Relaxed structures from a DFT study of these cases:
- rock-salt MgO with 1 Ba for Mg in 16 formula units; stress-free
- rock-salt BaO; stress-free

They can include metastable forms, forms that only their symmetry keeps from distorting, and reference structures, such as a clean host or a free molecule. Many lattices were held, and may come from another functional. Learned potentials proposed many of the starting structures, and made any amorphous part.

A crystal, started in the rock salt structure (BaMg15O16), relaxed in PBEsol with the lattice free:
{"group": "Im-3m", "cell": {"a": 8.666}, "sites": [["Ba", "2a", 0, 0, 0], ["Mg", "6b", 0, 0, 0.5], ["Mg", "24h", 0, 0.2567, 0.2567], ["O", "8c", 0.25, 0.25, 0.25], ["O", "12d", 0, 0.25, 0.5], ["O", "12e", 0, 0, 0.2768]]}

A crystal, started in the rock salt structure (BaMg15O16), relaxed in r2SCAN+rVV10 with the lattice free:
{"group": "Im-3m", "cell": {"a": 8.629}, "sites": [["Ba", "2a", 0, 0, 0], ["Mg", "6b", 0, 0, 0.5], ["Mg", "24h", 0, 0.2569, 0.2569], ["O", "8c", 0.25, 0.25, 0.25], ["O", "12d", 0, 0.25, 0.5], ["O", "12e", 0, 0, 0.2777]]}

A crystal, started in the rock salt structure (BaMg15O16), relaxed in LDA with the lattice free:
{"group": "Im-3m", "cell": {"a": 8.569}, "sites": [["Ba", "2a", 0, 0, 0], ["Mg", "6b", 0, 0, 0.5], ["Mg", "24h", 0, 0.2567, 0.2567], ["O", "8c", 0.25, 0.25, 0.25], ["O", "12d", 0, 0.25, 0.5], ["O", "12e", 0, 0, 0.2772]]}
